Relaxed crystal structures

N2SeS2O2 (C2/c), relaxed in r2SCAN+D4:
{"group": "C2/c", "cell": {"a": 16.198, "b": 4.46, "c": 6.967, "beta": 97.89}, "sites": [["N", "8f", 0.074, 0.0913, 0.1933], ["Se", "4e", 0, 0.3719, 0.25], ["S", "8f", 0.1576, 0.1648, 0.1245], ["O", "8f", 0.1778, 0.4824, 0.0998]]}
